Relaxed surfaces of SrAl2Te4 (Fddd)

Miller indices refer to the conventional cell with roughly a = 22.8 Å, b = 23.1 Å, c = 13.8 Å. A slab's termination, or an adsorbate's site, needn't be the most stable one. Unless it was free, the lattice is the bulk crystal's, which may come from another functional.

A (100) slab (16 Al, 8 Sr and 32 Te atoms), relaxed in r2SCAN+rVV10 with the first 12 atoms held:
56
Lattice="13.4559 0 0 -6.3477 11.8645 0 0 0 27.1243" pbc="T T F"
Te 8.522 2.979 12.642
Te 5.314 8.886 12.642
Te 1.79 2.982 12.655
Te -1.41 8.882 12.655
Sr 3.364 0 13.543
Sr 0.19 5.932 13.504
Sr 6.918 5.932 13.543
Sr 10.092 0 13.582
Te 6.736 0.019 14.43
Te 10.279 5.912 14.443
Te 3.557 5.953 14.443
Te 7.1 11.845 14.43
Sr 10.092 0 8.378
Sr 0.19 5.932 8.386
Te 8.48 2.871 8.546
Te 1.732 3.028 8.526
Te -1.352 8.836 8.526
Te 5.356 8.993 8.546
Te 5.293 5.106 10.512
Te 8.543 6.758 10.512
Te 4.852 1.093 10.588
Al 0.195 2.714 10.618
Al 3.436 3.293 10.595
Al 9.416 4.3 10.562
Al 4.421 7.564 10.562
Al -3.056 8.571 10.595
Al 0.185 9.15 10.618
Te -4.472 10.771 10.588
Al 7.344 1.705 10.657
Al 6.492 10.16 10.657
Te 11.892 0.799 10.815
Te -1.468 4.762 10.788
Te 1.849 7.103 10.788
Te 1.944 11.065 10.815
Te 3.617 2.024 16.251
Te 7.062 3.98 16.319
Te 6.774 7.885 16.319
Te -3.237 9.84 16.251
Al 6.206 1.529 16.474
Al -0.5 1.607 16.48
Te 10.351 1.822 16.541
Te 0.228 4.103 16.528
Al 9.717 4.308 16.453
Al 2.807 4.509 16.504
Al -2.427 7.356 16.504
Al 4.119 7.557 16.453
Te 0.152 7.762 16.528
Te 3.485 10.042 16.541
Al 0.88 10.258 16.48
Al 7.63 10.336 16.474
Te 10.218 5.887 18.544
Te 3.618 5.978 18.544
Te 6.641 0.006 18.557
Te -6.261 11.858 18.557
Sr 3.364 0 18.651
Sr 6.918 5.932 18.757

A (211) slab (48 Al, 24 Sr and 96 Te atoms), relaxed in r2SCAN+rVV10:
168
Lattice="13.4559 0 0 0.7604 33.3055 0 0 0 26.79" pbc="T T F"
Te 5.334 7.993 7.53
Te 2.112 4.879 7.6
Te 2.506 21.54 7.629
Te 5.71 24.679 7.63
Te 8.69 4.75 7.79
Te 12.216 7.576 7.837
Te 9.112 21.39 7.806
Te 12.601 24.251 7.92
Te 6.677 1.433 8.318
Te 10.118 15.305 8.253
Te 3.41 15.425 8.342
Te 6.984 18.042 8.307
Te 10.825 32.013 8.295
Te 13.333 1.461 8.439
Te 13.667 18.102 8.415
Te 4.087 32.141 8.41
Al 7.645 15.719 8.768
Al 0.928 15.782 8.81
Al 3.773 6.557 8.855
Al 4.155 23.198 8.912
Al 10.288 6.342 9.039
Al 13.255 32.501 8.957
Al 10.679 22.981 9.097
Al 6.529 32.565 9.072
Sr 3.34 2.192 9.242
Al 0.451 6.046 9.19
Sr 10.347 18.594 9.247
Al 0.838 22.681 9.23
Sr 9.958 1.991 9.255
Sr 3.689 18.781 9.252
Sr 6.745 10.066 9.475
Sr 7.195 26.763 9.509
Sr 13.581 10.158 9.564
Sr 14.034 26.83 9.596
Te 10.624 27.734 9.74
Te 3.892 27.814 9.747
Te 3.461 11.127 9.762
Te 10.219 11.052 9.752
Te 6.725 13.629 9.948
Te 13.454 13.644 9.919
Te 0.735 30.328 9.968
Te 7.451 30.336 9.995
Al 7.507 5.215 10.092
Al 10.811 13.622 10.106
Al 4.084 13.674 10.145
Al 7.9 21.823 10.101
Al 10.086 30.317 10.121
Al 3.375 30.375 10.17
Te 4.995 4.929 10.586
Te 1.973 7.621 10.621
Te 12.381 21.41 10.641
Te 5.385 21.509 10.573
Te 11.994 4.83 10.652
Te 8.678 7.534 10.715
Te 2.343 24.242 10.69
Te 9.027 24.148 10.756
Te 8.538 3.548 11.916
Te 5.308 17.241 11.939
Te 8.913 20.138 11.905
Te 4.971 0.608 11.965
Te 11.649 0.58 11.993
Te 12.033 17.221 11.967
Te 1.839 3.365 12.085
Te 2.225 20.003 12.085
Al 2.909 11.382 12.327
Al 9.624 11.353 12.313
Al 4.36 28.006 12.339
Al 11.095 27.982 12.33
Al 12.763 2.918 12.413
Al 13.156 19.543 12.473
Te 0.286 11.101 12.713
Te 7.012 11.07 12.683
Te 3.473 13.918 12.698
Te 10.195 13.892 12.656
Te 6.983 27.704 12.726
Te 13.708 27.724 12.742
Te 10.618 30.537 12.698
Te 3.896 30.556 12.748
Al 6.993 18.871 13.147
Al 6.666 2.236 13.155
Sr 13.572 14.49 13.343
Sr 13.991 31.099 13.336
Sr 3.416 6.187 13.367
Sr 6.809 14.493 13.415
Sr 3.853 22.786 13.375
Sr 10.546 22.788 13.447
Sr 7.246 31.092 13.423
Sr 10.127 6.18 13.454
Al 3.235 1.737 13.635
Al 3.669 18.407 13.643
Te 6.766 6.722 14.042
Te 10.41 9.554 14.048
Te 13.5 6.742 14.092
Te 3.68 9.574 14.064
Te 7.189 23.36 14.092
Te 13.923 23.387 14.134
Te 3.65 26.208 14.107
Te 10.376 26.177 14.077
Al 10.962 17.735 14.317
Al 10.595 1.055 14.377
Al 6.303 9.273 14.451
Al 13.023 9.297 14.46
Al 1.038 25.926 14.477
Al 7.753 25.897 14.463
Te 8.062 0.608 14.705
Te 8.438 17.275 14.705
Te 4.931 3.365 14.825
Te 11.709 3.393 14.797
Te 12.085 20.057 14.823
Te 1.364 0.425 14.874
Te 1.749 17.14 14.885
Te 5.354 20.037 14.851
Te 1.636 13.13 16.034
Te 8.319 13.037 16.1
Te 11.737 15.868 16.149
Te 1.984 29.745 16.075
Te 12.124 32.449 16.138
Te 5.277 15.77 16.217
Te 8.689 29.658 16.169
Te 5.668 32.35 16.204
Al 7.288 6.904 16.62
Al 6.578 23.605 16.645
Al 0.577 6.962 16.669
Al 2.762 15.456 16.689
Al 13.307 23.657 16.684
Al 3.155 32.064 16.698
Te 3.211 6.943 16.795
Te 9.927 6.951 16.822
Te 3.937 23.65 16.842
Te 10.664 23.635 16.871
Te 6.77 9.464 17.042
Te 13.494 9.544 17.05
Te 7.201 26.152 17.028
Te 13.899 26.227 17.038
Sr 10.084 10.449 17.194
Sr 10.537 27.12 17.226
Sr 3.468 10.516 17.281
Sr 3.918 27.212 17.315
Sr 6.562 1.781 17.548
Sr 13.4 1.982 17.535
Sr 6.973 18.498 17.538
Sr 13.771 18.684 17.543
Al 9.824 14.598 17.56
Al 10.211 31.232 17.6
Al 4.133 4.713 17.718
Al 13.439 14.297 17.693
Al 10.863 4.777 17.833
Al 13.83 30.937 17.751
Al 6.507 14.081 17.878
Al 6.889 30.722 17.935
Al 9.734 21.497 17.98
Al 3.017 21.56 18.022
Te 10.024 2.512 18.351
Te 6.575 5.137 18.38
Te 10.451 19.176 18.375
Te 7.253 21.854 18.448
Te 3.225 2.54 18.472
Te 13.293 5.265 18.495
Te 3.678 19.236 18.483
Te 0.544 21.973 18.537
Te 11.518 13.027 18.87
Te 1.55 15.889 18.984
Te 11.902 29.703 18.953
Te 1.972 32.529 19
Te 4.952 12.599 19.16
Te 8.156 15.738 19.161
Te 8.551 32.399 19.19
Te 5.329 29.285 19.26

A (100) slab (16 Al, 8 Sr and 32 Te atoms), relaxed in r2SCAN+rVV10 with the first 12 atoms held:
56
Lattice="13.4559 0 0 -6.3477 11.8645 0 0 0 26.2365" pbc="T T F"
Te 1.76 2.954 12.681
Te 8.492 2.95 12.694
Te -1.38 8.911 12.681
Te 5.344 8.914 12.694
Sr 10.092 0 13.543
Sr 3.364 0 13.582
Sr 0.19 5.932 13.621
Sr 6.918 5.932 13.582
Te 0.003 0.021 14.482
Te 3.546 5.913 14.469
Te -3.166 5.951 14.469
Te 0.377 11.844 14.482
Sr 3.364 0 8.02
Sr 10.092 0 8.117
Sr 0.19 5.932 8.105
Sr 6.918 5.932 8.217
Te 8.503 2.975 8.438
Te 5.333 8.889 8.438
Te 1.788 2.983 8.483
Te -1.408 8.882 8.483
Te 5.082 0.801 10.567
Te 11.659 1.154 10.612
Al 6.929 2.641 10.649
Te -1.542 5.118 10.625
Te 1.922 6.746 10.625
Al 6.907 9.223 10.649
Te 2.177 10.711 10.612
Te -4.702 11.063 10.567
Al 0.752 1.691 10.661
Al 10.067 3.268 10.656
Al 2.791 4.241 10.691
Te 5.343 4.763 10.678
Te 8.493 7.102 10.678
Al -2.411 7.624 10.691
Al 3.769 8.596 10.656
Al -0.372 10.174 10.661
Te 10.089 1.864 16.302
Te 6.762 4.035 16.31
Te 7.074 7.829 16.31
Te 3.747 10 16.302
Te 3.354 1.843 16.38
Te 0.043 4.056 16.387
Te 0.337 7.809 16.387
Te -2.974 10.022 16.38
Al 7.475 1.544 16.53
Al 4.155 4.325 16.532
Al 10.892 4.345 16.53
Al -3.775 7.54 16.532
Al 2.944 7.519 16.53
Al 6.361 10.321 16.53
Al 0.733 1.552 16.556
Al -0.353 10.313 16.556
Te 6.752 0.008 18.478
Te 3.594 5.941 18.473
Te 10.243 5.924 18.473
Te 7.084 11.856 18.478

A (110) slab (32 Al, 16 Sr and 64 Te atoms), relaxed in r2SCAN+rVV10 with the first 52 atoms held:
112
Lattice="13.8309 0 0 0 16.4251 0 0 0 30.7504" pbc="T T F"
Te 6.936 1.247 11.913
Te 13.812 1.23 11.915
Te 0.019 9.443 11.915
Te 6.895 9.46 11.913
Te 10.556 6.707 11.98
Te 3.275 14.92 11.98
Al 8.028 7.142 12.448
Al 5.803 15.355 12.448
Al 1.677 7.841 13.187
Al 12.154 16.054 13.187
Sr 5.187 3.905 13.34
Sr 12.102 3.905 13.34
Sr 1.729 12.117 13.34
Sr 8.644 12.117 13.34
Al 12.154 8.181 13.493
Al 1.677 16.394 13.493
Al 8.028 0.667 14.233
Al 5.803 8.88 14.233
Te 10.556 1.102 14.7
Te 3.275 9.315 14.7
Te 3.452 1.314 14.838
Te 6.936 6.562 14.767
Te 13.812 6.579 14.766
Te 10.379 9.527 14.838
Te 0.019 14.792 14.766
Te 6.895 14.775 14.767
Te 6.921 2.375 15.912
Te 6.91 10.587 15.912
Te 3.437 5.299 16.015
Te 10.392 5.297 16.032
Te 3.438 13.51 16.032
Te 10.394 13.512 16.015
Te 13.648 2.511 16.126
Te 0.183 10.723 16.126
Al 2.345 2.973 16.566
Al 11.486 11.185 16.566
Al 8.696 3.704 17.274
Al 5.135 11.916 17.274
Sr 8.644 7.988 17.419
Sr 5.187 16.201 17.419
Sr 1.729 7.933 17.474
Sr 12.102 16.146 17.474
Al 12.05 4.005 17.618
Al 1.781 12.218 17.618
Al 4.571 4.736 18.326
Al 9.26 12.949 18.326
Te 7.099 5.198 18.766
Te 6.732 13.411 18.766
Te 3.478 2.41 18.877
Te 10.354 2.411 18.86
Te 3.477 10.624 18.86
Te 10.353 10.622 18.877
Te 10.7 5.32 7.683
Te 3.131 13.533 7.683
Te 7.273 2.654 7.778
Te 3.684 5.428 7.757
Te 6.557 10.866 7.778
Te 10.147 13.64 7.757
Te 12.473 1.118 7.956
Te 1.358 9.33 7.956
Al 12.025 3.412 9.014
Al 5.308 3.805 9.014
Al 1.806 11.624 9.014
Al 8.523 12.018 9.014
Al 8.849 4.261 9.161
Al 4.982 12.473 9.161
Sr 9.331 0.167 9.261
Sr 12.451 7.909 9.288
Sr 4.5 8.379 9.261
Sr 1.38 16.122 9.288
Al 2.455 4.83 9.998
Al 11.376 13.042 9.998
Te 13.732 5 10.374
Te 6.959 5.656 10.414
Te 0.099 13.212 10.374
Te 6.872 13.869 10.414
Te 3.582 2.507 10.525
Te 10.249 10.719 10.525
Te 10.201 2.844 10.91
Te 3.63 11.057 10.91
Te 3.445 6.469 11.852
Te 10.386 14.682 11.852
Te 0.023 5.324 18.978
Te 13.808 13.537 18.978
Te 7.066 0.914 19.893
Te 6.765 9.126 19.893
Te 3.551 6.416 20.227
Te 10.28 14.629 20.227
Te 13.724 1.089 20.277
Te 0.107 9.302 20.277
Te 10.232 6.74 20.472
Te 3.599 14.952 20.472
Al 12.795 6.949 20.782
Al 1.036 15.162 20.782
Sr 1.903 3.712 21.48
Sr 11.928 11.925 21.48
Sr 7.846 3.629 21.627
Al 5.388 7.748 21.63
Sr 5.985 11.842 21.627
Al 8.443 15.961 21.63
Al 5.228 0.232 21.749
Al 8.603 8.445 21.749
Al 1.836 8.062 21.809
Al 11.995 16.275 21.809
Te 4.715 2.529 22.799
Te 9.116 10.741 22.799
Te 10.067 1.07 23.023
Te 0.285 6.341 23.006
Te 3.764 9.283 23.023
Te 13.546 14.554 23.006
Te 7.167 6.643 23.13
Te 6.664 14.855 23.13

A (311) slab (32 Al, 16 Sr and 64 Te atoms), relaxed in r2SCAN+rVV10 with the first 40 atoms held:
112
Lattice="13.4559 0 0 -2.7937 21.2902 0 0 0 29.2901" pbc="T T F"
Te -1.464 13.917 12.21
Te 6.473 2.978 12.335
Te -0.255 3.009 12.383
Te 5.38 13.674 12.367
Al 3.84 2.748 12.504
Al 10.568 2.763 12.527
Sr 3.364 7.996 12.523
Sr 10.092 8.017 12.555
Al 2.834 13.212 12.656
Al 10.146 12.368 13.204
Al 6.864 11.832 13.534
Al 0.72 10.988 14.083
Al 9.236 0.147 14.212
Al 2.508 0.162 14.235
Sr 0.19 16.204 14.216
Sr 6.918 16.183 14.183
Te 11.63 10.526 14.372
Te 3.809 21.191 14.356
Te 10.537 21.221 14.403
Te 5.018 10.283 14.529
Te 4.934 6.022 14.943
Te 11.666 6.011 14.934
Te 3.546 16.654 14.936
Te 10.29 16.686 14.915
Te 3.177 2.581 15.047
Te 9.899 2.546 15.07
Te 1.76 13.198 15.065
Te 8.492 13.203 15.078
Te 1.71 8.927 15.419
Te 8.553 8.687 15.58
Te 7.162 19.34 15.575
Te 0.434 19.368 15.617
Al 3.057 19.114 15.742
Sr -0.19 3.079 15.844
Sr 6.538 3.058 15.811
Al 9.785 19.124 15.758
Al 6.008 8.238 15.889
Al -0.137 7.399 16.445
Al 10.038 6.883 16.806
Al 3.893 6.044 17.362
Te 0.258 9.903 7.768
Te 6.85 9.943 7.851
Sr 10.024 5.264 8.188
Te 10.15 12.72 8.179
Te 5.65 16.146 8.228
Te -0.138 5.373 8.376
Te 6.732 5.375 8.364
Te 3.442 12.633 8.359
Te -1.22 15.941 8.421
Al 2.712 10.267 8.505
Al 9.249 10.464 8.543
Te 8.872 19.213 8.791
Te 3.522 7.909 9.048
Te 2.289 18.682 8.996
Al 6.131 7.839 9.234
Al -0.458 7.868 9.215
Te 10.349 8.231 9.209
Sr 0.053 12.943 9.305
Sr 6.803 13.166 9.303
Al 7.305 17.533 9.803
Al 3.982 16.926 10.035
Al 0.375 17.243 9.971
Al 11.019 15.926 10.755
Al 0.547 5.075 10.933
Al 7.139 5.102 10.947
Te 3.143 4.797 11.08
Sr 3.69 20.913 11.133
Sr 10.353 20.857 11.094
Te 2.08 15.423 11.231
Te 8.501 15.582 11.172
Te 9.773 4.91 11.328
Te 9.857 0.396 11.634
Te 3.152 0.323 11.664
Te 1.768 11.043 11.677
Te 8.515 11.027 11.657
Te 0.022 7.539 11.778
Te 6.709 7.544 11.802
Te -1.259 18.077 11.829
Te 5.5 18.188 11.75
Sr 3.495 11.21 17.41
Sr 10.155 11.213 17.374
Al 4.085 16.368 17.509
Al 10.797 16.351 17.474
Te 1.356 5.524 17.563
Te -0.017 16.292 17.712
Te 6.722 16.287 17.7
Te 8.123 5.435 17.799
Te 1.223 1.073 18.21
Te 7.897 1.178 18.179
Al 0.943 13.969 18.245
Te 4.925 8.238 18.309
Al 7.632 13.945 18.263
Te 3.586 18.836 18.347
Te 10.31 18.787 18.349
Te 11.688 8.205 18.408
Te 0.097 11.648 18.387
Te 6.811 11.623 18.513
Te 11.528 3.463 18.717
Te 4.634 3.882 18.808
Te 10.098 14.281 18.895
Sr 0.206 19.642 18.861
Sr 7.03 19.758 18.918
Te 3.38 14.316 18.952
Al 8.973 3.397 19.214
Al 2.772 2.348 19.879
Al 6.353 2.101 20.107
Al 12.881 1.666 20.171
Sr -0.373 5.72 20.254
Te 4.413 0.598 20.982
Te 8.649 21.236 21.254
Te 7.992 3.353 21.599
Te 1.07 3.186 21.683
